Relaxed structures from a DFT study of cyclo[CH2CH2CH2CH2CH] adsorbed on Si-terminated HfSi(210) (axes b < c < a)

They can include metastable forms and reference structures, such as a clean host or a free molecule. Learned potentials proposed many of the starting structures, and made any amorphous part.

A slab (C5H9Hf24Si24), relaxed in rev-vdW-DF2 with the first 20 atoms held:
62
Lattice="11.48 0 0 -4.7718 9.3161 0 0 0 25" pbc="T T F"
Si 0.788 1.233 6
Si 4.815 4.577 6
Si -1.598 5.891 6
Si 2.429 9.235 6
Hf 9.566 1.217 6.156
Hf 3.223 2.393 6.156
Hf 7.18 5.875 6.156
Hf 0.837 7.051 6.156
Hf 6.514 2.595 6.669
Hf 0.172 3.771 6.669
Hf 4.129 7.253 6.669
Hf -2.214 8.428 6.669
Si 4.923 0.411 6.825
Si 8.95 3.754 6.825
Si 2.537 5.069 6.825
Si 6.564 8.412 6.825
Si 2.329 3.303 8.543
Si 7.395 4.618 8.543
Si -0.057 7.961 8.543
Si 5.009 9.276 8.543
Hf 4.69 4.614 8.741
Hf 0.737 1.115 8.759
Hf -1.646 5.769 8.76
Hf 2.306 9.264 8.761
Hf 4.029 1.342 9.23
Hf 1.649 5.999 9.233
Hf 6.793 7.141 9.237
Hf 9.183 2.484 9.257
Si 0.076 3.763 9.349
Si -2.312 8.424 9.345
Si 6.453 2.53 9.355
Si 4.085 7.172 9.436
Hf 2.234 3.349 11.17
Hf 7.388 4.542 11.188
Hf -0.141 8.017 11.175
Hf 4.985 9.215 11.193
Si 4.953 3.326 11.302
Si -2.523 6.755 11.348
Si -0.146 2.091 11.364
Si 2.569 7.994 11.356
Hf 1.602 0.109 11.618
Hf 6.743 1.253 11.623
Hf -0.802 4.755 11.62
Hf 4.355 5.875 11.914
Si 1.562 5.883 12.035
Si 6.685 7.249 12.004
Si 4.003 1.224 12.057
Si 9.04 2.551 12.074
H 4.189 7.116 13.671
C 4.589 4.918 14
H 6.59 3.957 14.135
H 3.79 4.173 14.106
C 4.179 6.299 14.495
H 7.093 6.301 14.514
C 5.867 4.522 14.755
H 3.144 6.36 14.862
C 6.454 5.838 15.283
C 5.229 6.724 15.546
H 5.461 7.801 15.512
H 5.613 3.859 15.603
H 7.075 5.698 16.18
H 4.812 6.508 16.543

A slab (C5H9Hf24Si24), relaxed in rev-vdW-DF2 with the first 20 atoms held:
62
Lattice="11.48 0 0 -4.7718 9.3161 0 0 0 25" pbc="T T F"
Si 0.788 1.233 6
Si 4.815 4.577 6
Si -1.598 5.891 6
Si 2.429 9.235 6
Hf 9.566 1.217 6.156
Hf 3.223 2.393 6.156
Hf 7.18 5.875 6.156
Hf 0.837 7.051 6.156
Hf 6.514 2.595 6.669
Hf 0.172 3.771 6.669
Hf 4.129 7.253 6.669
Hf -2.214 8.428 6.669
Si 4.923 0.411 6.825
Si 8.95 3.754 6.825
Si 2.537 5.069 6.825
Si 6.564 8.412 6.825
Si 2.329 3.303 8.543
Si 7.395 4.618 8.543
Si -0.057 7.961 8.543
Si 5.009 9.276 8.543
Hf 4.686 4.607 8.744
Hf 0.736 1.102 8.762
Hf -1.643 5.761 8.772
Hf 2.298 9.269 8.755
Hf 4.022 1.335 9.24
Hf 9.173 2.485 9.255
Hf 1.659 5.986 9.257
Hf 6.795 7.144 9.253
Si 4.071 7.18 9.345
Si -2.307 8.406 9.348
Si 6.447 2.527 9.352
Si 0.079 3.748 9.358
Hf 2.227 3.279 11.167
Hf 7.348 4.521 11.194
Hf -0.169 7.989 11.18
Hf 4.968 9.177 11.187
Si 2.538 7.999 11.282
Si -0.168 2.055 11.363
Si 4.926 3.326 11.35
Si -2.548 6.719 11.379
Hf 1.576 0.063 11.625
Hf 6.718 1.242 11.623
Hf -0.829 4.71 11.634
Hf 4.329 5.907 11.629
Si 3.973 1.171 12.052
Si 9.011 2.533 12.074
Si 1.563 5.846 12.085
Si 6.628 7.185 12.076
H 3.727 5.819 13.729
C 2.595 5.755 13.788
H 2.212 3.547 13.862
H 2.027 7.826 14.337
H 0.05 4.442 14.418
C 2.223 4.445 14.511
H -0.046 6.73 14.848
C 2.138 6.831 14.794
C 0.847 4.743 15.128
H 2.968 4.241 15.302
C 0.814 6.279 15.367
H 2.897 6.918 15.592
H 0.673 4.161 16.044
H 0.712 6.525 16.433

A slab (C5H9Hf24Si24), relaxed in rev-vdW-DF2 with the first 20 atoms held:
62
Lattice="11.48 0 0 -4.7718 9.3161 0 0 0 25" pbc="T T F"
Si 0.788 1.233 6
Si 4.815 4.577 6
Si -1.598 5.891 6
Si 2.429 9.235 6
Hf 9.566 1.217 6.156
Hf 3.223 2.393 6.156
Hf 7.18 5.875 6.156
Hf 0.837 7.051 6.156
Hf 6.514 2.595 6.669
Hf 0.172 3.771 6.669
Hf 4.129 7.253 6.669
Hf -2.214 8.428 6.669
Si 4.923 0.411 6.825
Si 8.95 3.754 6.825
Si 2.537 5.069 6.825
Si 6.564 8.412 6.825
Si 2.329 3.303 8.543
Si 7.395 4.618 8.543
Si -0.057 7.961 8.543
Si 5.009 9.276 8.543
Hf 2.305 9.276 8.731
Hf 0.741 1.111 8.761
Hf 4.69 4.61 8.763
Hf -1.648 5.773 8.759
Hf 4.033 1.34 9.236
Hf 9.18 2.485 9.242
Hf 1.647 6.001 9.231
Si 0.078 3.766 9.346
Hf 6.796 7.144 9.256
Si 6.468 2.521 9.425
Si 4.073 7.188 9.355
Si -2.309 8.421 9.351
Hf 2.247 3.349 11.175
Hf 7.371 4.557 11.187
Hf -0.152 8.004 11.175
Hf 4.994 9.196 11.208
Si 2.555 7.969 11.268
Si -0.144 2.095 11.353
Si 4.962 3.327 11.374
Si -2.534 6.749 11.364
Hf 1.584 0.097 11.621
Hf -0.784 4.766 11.618
Hf 4.357 5.906 11.626
Hf 6.751 1.204 11.891
Si 3.959 1.218 12.044
Si 9.069 2.606 12.014
Si 1.616 5.865 12.052
Si 6.655 7.205 12.072
H 4.31 9.025 13.592
C 7.083 0.659 14.052
H 1.004 8.207 14.214
C 8.488 0.118 14.452
H 6.992 1.696 14.458
C 1.307 9.083 14.822
H 9.117 0.917 14.877
H 3.43 7.323 14.907
H 5.156 0.308 15.079
C 3.473 8.283 15.453
C 2.091 8.581 16.043
H 4.272 8.199 16.203
H 1.633 7.705 16.529
H 6.937 0.069 16.796

A slab (C5H9Hf24Si24), relaxed in rev-vdW-DF2 with the first 20 atoms held:
62
Lattice="11.48 0 0 -4.7718 9.3161 0 0 0 25" pbc="T T F"
Si 0.788 1.233 6
Si 4.815 4.577 6
Si -1.598 5.891 6
Si 2.429 9.235 6
Hf 9.566 1.217 6.156
Hf 3.223 2.393 6.156
Hf 7.18 5.875 6.156
Hf 0.837 7.051 6.156
Hf 6.514 2.595 6.669
Hf 0.172 3.771 6.669
Hf 4.129 7.253 6.669
Hf -2.214 8.428 6.669
Si 4.923 0.411 6.825
Si 8.95 3.754 6.825
Si 2.537 5.069 6.825
Si 6.564 8.412 6.825
Si 2.329 3.303 8.543
Si 7.395 4.618 8.543
Si -0.057 7.961 8.543
Si 5.009 9.276 8.543
Hf 2.295 9.281 8.742
Hf 0.738 1.102 8.757
Hf 4.682 4.625 8.757
Hf -1.648 5.766 8.766
Hf 4.026 1.339 9.241
Hf 1.644 5.995 9.246
Hf 9.162 2.466 9.273
Si 0.068 3.757 9.348
Hf 6.796 7.143 9.252
Si -2.308 8.414 9.349
Si 6.438 2.537 9.364
Si 4.065 7.196 9.353
Hf 2.252 3.355 11.183
Hf 7.349 4.548 11.194
Hf -0.148 8.007 11.175
Hf 4.989 9.197 11.184
Si -0.111 2.092 11.319
Si 2.556 7.987 11.288
Si 4.946 3.335 11.356
Si -2.535 6.743 11.359
Hf 1.595 0.09 11.62
Hf -0.761 4.781 11.619
Hf 4.361 5.916 11.621
Hf 6.724 1.254 11.662
Si 9.062 2.647 12.035
Si 3.982 1.197 12.059
Si 1.623 5.867 12.072
Si 6.65 7.221 12.068
H 9.367 0.246 13.357
C 8.947 1.283 13.528
H 7.091 0.098 13.816
H 6.827 1.896 13.878
C 7.534 1.064 14.142
H -0.62 1.677 14.548
C 9.783 1.813 14.724
H 9.597 2.893 14.863
C 7.704 1.084 15.688
C 9.222 1.027 15.911
H 4.808 9.301 15.869
H 7.299 2.024 16.093
H 7.161 0.257 16.166
H 9.52 1.447 16.883

A slab (C5H9Hf24Si24), relaxed in rev-vdW-DF2 with the first 20 atoms held:
62
Lattice="11.48 0 0 -4.7718 9.3161 0 0 0 25" pbc="T T F"
Si 0.788 1.233 6
Si 4.815 4.577 6
Si -1.598 5.891 6
Si 2.429 9.235 6
Hf 9.566 1.217 6.156
Hf 3.223 2.393 6.156
Hf 7.18 5.875 6.156
Hf 0.837 7.051 6.156
Hf 6.514 2.595 6.669
Hf 0.172 3.771 6.669
Hf 4.129 7.253 6.669
Hf -2.214 8.428 6.669
Si 4.923 0.411 6.825
Si 8.95 3.754 6.825
Si 2.537 5.069 6.825
Si 6.564 8.412 6.825
Si 2.329 3.303 8.543
Si 7.395 4.618 8.543
Si -0.057 7.961 8.543
Si 5.009 9.276 8.543
Hf 0.738 1.112 8.75
Hf 4.688 4.611 8.753
Hf -1.651 5.776 8.771
Hf 2.304 9.265 8.752
Hf 4.031 1.343 9.225
Hf 9.184 2.49 9.235
Hf 1.645 6 9.249
Hf 6.799 7.145 9.242
Si 6.458 2.522 9.348
Si 0.082 3.758 9.35
Si 4.068 7.18 9.354
Si -2.308 8.443 9.424
Hf 2.259 3.34 11.194
Hf 7.391 4.519 11.183
Hf -0.124 7.976 11.188
Hf 4.99 9.175 11.175
Si -0.15 2.078 11.295
Si 4.976 3.318 11.349
Si -2.519 6.729 11.364
Si 2.575 7.973 11.362
Hf 6.765 1.238 11.611
Hf -0.786 4.739 11.625
Hf 4.355 5.888 11.616
Hf 1.566 0.099 11.895
Si 4.052 1.191 11.997
Si 6.654 7.152 12.043
Si 9.068 2.532 12.058
Si 1.61 5.849 12.07
H -2.286 8.586 13.743
C 0.993 0.975 13.926
H 2.147 2.868 13.913
H -0.067 0.777 14.137
C -2.884 9.191 14.514
C 1.441 2.303 14.561
H 0.59 2.974 14.751
H 3.811 0.838 14.865
H -3.463 8.41 15.032
C 2.899 0.593 15.435
C 2.182 1.887 15.843
H 2.872 2.659 16.219
H -1.572 9.283 16.287
H 1.448 1.676 16.64
